Relaxed crystal structures

Sc3SiN (Pm-3m), relaxed in r2SCAN:
{"group": "Pm-3m", "cell": {"a": 4.33}, "sites": [["Sc", "3c", 0, 0.5, 0.5], ["Si", "1a", 0, 0, 0], ["N", "1b", 0.5, 0.5, 0.5]]}

Sc4Si3 (I-43d), relaxed in r2SCAN:
{"group": "I-43d", "cell": {"a": 8.187}, "sites": [["Sc", "16c", 0.069, 0.069, 0.069], ["Si", "12a", 0.375, 0, 0.25]]}

Sc5Si3N (P63/mcm), relaxed in r2SCAN:
{"group": "P6_3/mcm", "cell": {"a": 7.848, "c": 5.806}, "sites": [["Sc", "4d", "1/3", "2/3", 0], ["Sc", "6g", 0.2203, 0, 0.25], ["Si", "6g", 0.594, 0, 0.25], ["N", "2b", 0, 0, 0]]}

Sc3Si5 (P-62m), relaxed in r2SCAN:
{"group": "P-62m", "cell": {"a": 6.302, "c": 3.882}, "sites": [["Sc", "3g", 0.6415, 0, 0.5], ["Si", "3f", 0.2528, 0, 0], ["Si", "2c", "1/3", "2/3", 0]]}

Sc2Si3 (P6/mmm), relaxed in r2SCAN:
{"group": "P6/mmm", "cell": {"a": 7.32, "c": 3.843}, "sites": [["Sc", "1a", 0, 0, 0], ["Sc", "3f", 0.5, 0, 0], ["Si", "6m", 0.1869, 0.3738, 0.5]]}

Sc3Si5 (Fdd2), relaxed in r2SCAN:
{"group": "Fdd2", "cell": {"a": 5.327, "b": 15.989, "c": 12.77}, "sites": [["Sc", "8a", 0, 0, 0], ["Sc", "16b", 0.7634, 0.081, 0.2557], ["Si", "8a", 0, 0, 0.4476], ["Si", "16b", 0.8041, 0.0672, 0.6538], ["Si", "16b", 0.7497, 0.0856, 0.8369]]}

Sc4Si7 (P-6m2), relaxed in r2SCAN:
{"group": "P-6m2", "cell": {"a": 7.435, "c": 3.877}, "sites": [["Sc", "3k", 0.8267, 0.1733, 0.5], ["Sc", "1d", "1/3", "2/3", 0.5], ["Si", "3j", 0.4857, 0.5143, 0], ["Si", "3j", 0.1191, 0.8809, 0], ["Si", "1e", "2/3", "1/3", 0]]}

Sc4Si7 (P-6m2), relaxed in PBEsol:
{"group": "P-6m2", "cell": {"a": 7.405, "c": 3.812}, "sites": [["Sc", "3k", 0.8265, 0.1735, 0.5], ["Sc", "1d", "1/3", "2/3", 0.5], ["Si", "3j", 0.4852, 0.5148, 0], ["Si", "3j", 0.1193, 0.8807, 0], ["Si", "1e", "2/3", "1/3", 0]]}

Sc7Si12 (P6/m), relaxed in PBEsol:
{"group": "P6/m", "cell": {"a": 9.816, "c": 3.792}, "sites": [["Sc", "1a", 0, 0, 0], ["Sc", "6j", 0.4205, 0.1357, 0], ["Si", "6k", 0.2531, 0.2007, 0.5], ["Si", "6k", 0.5236, 0.3824, 0.5]]}

Sc4Si7 (Pmm2), relaxed in PBEsol:
{"group": "Pmm2", "cell": {"a": 7.453, "b": 3.796, "c": 6.388}, "sites": [["Sc", "1b", 0, 0.5, 0.65], ["Sc", "1d", 0.5, 0.5, 0.6586], ["Sc", "2f", 0.2597, 0.5, 0.1729], ["Si", "1a", 0, 0, 0.2655], ["Si", "2e", 0.1744, 0, 0.8856], ["Si", "2e", 0.2389, 0, 0.5171], ["Si", "1c", 0.5, 0, 0.9644], ["Si", "1c", 0.5, 0, 0.3269]]}

Sc5Si9 (Amm2), relaxed in PBEsol:
{"group": "Amm2", "cell": {"a": 3.761, "b": 19.37, "c": 6.322}, "sites": [["Sc", "2b", 0.5, 0, 0.65], ["Sc", "4e", 0.5, 0.2052, 0.6542], ["Sc", "4e", 0.5, 0.1035, 0.1826], ["Si", "2a", 0, 0, 0.2846], ["Si", "4d", 0, 0.0635, 0.8974], ["Si", "4d", 0, 0.0975, 0.5262], ["Si", "4d", 0, 0.2001, 0.3327], ["Si", "4d", 0, 0.1875, 0.968]]}

Sc4Si7 (Fmm2), relaxed in r2SCAN:
{"group": "Fmm2", "cell": {"a": 7.496, "b": 7.706, "c": 12.874}, "sites": [["Sc", "8c", 0, 0.2537, 0.83], ["Sc", "8b", 0.25, 0.25, 0.0863], ["Si", "4a", 0, 0, 0.1376], ["Si", "8d", 0.179, 0, 0.9399], ["Si", "4a", 0, 0, 0.4863], ["Si", "8d", 0.258, 0, 0.7594], ["Si", "4a", 0, 0, 0.6645]]}
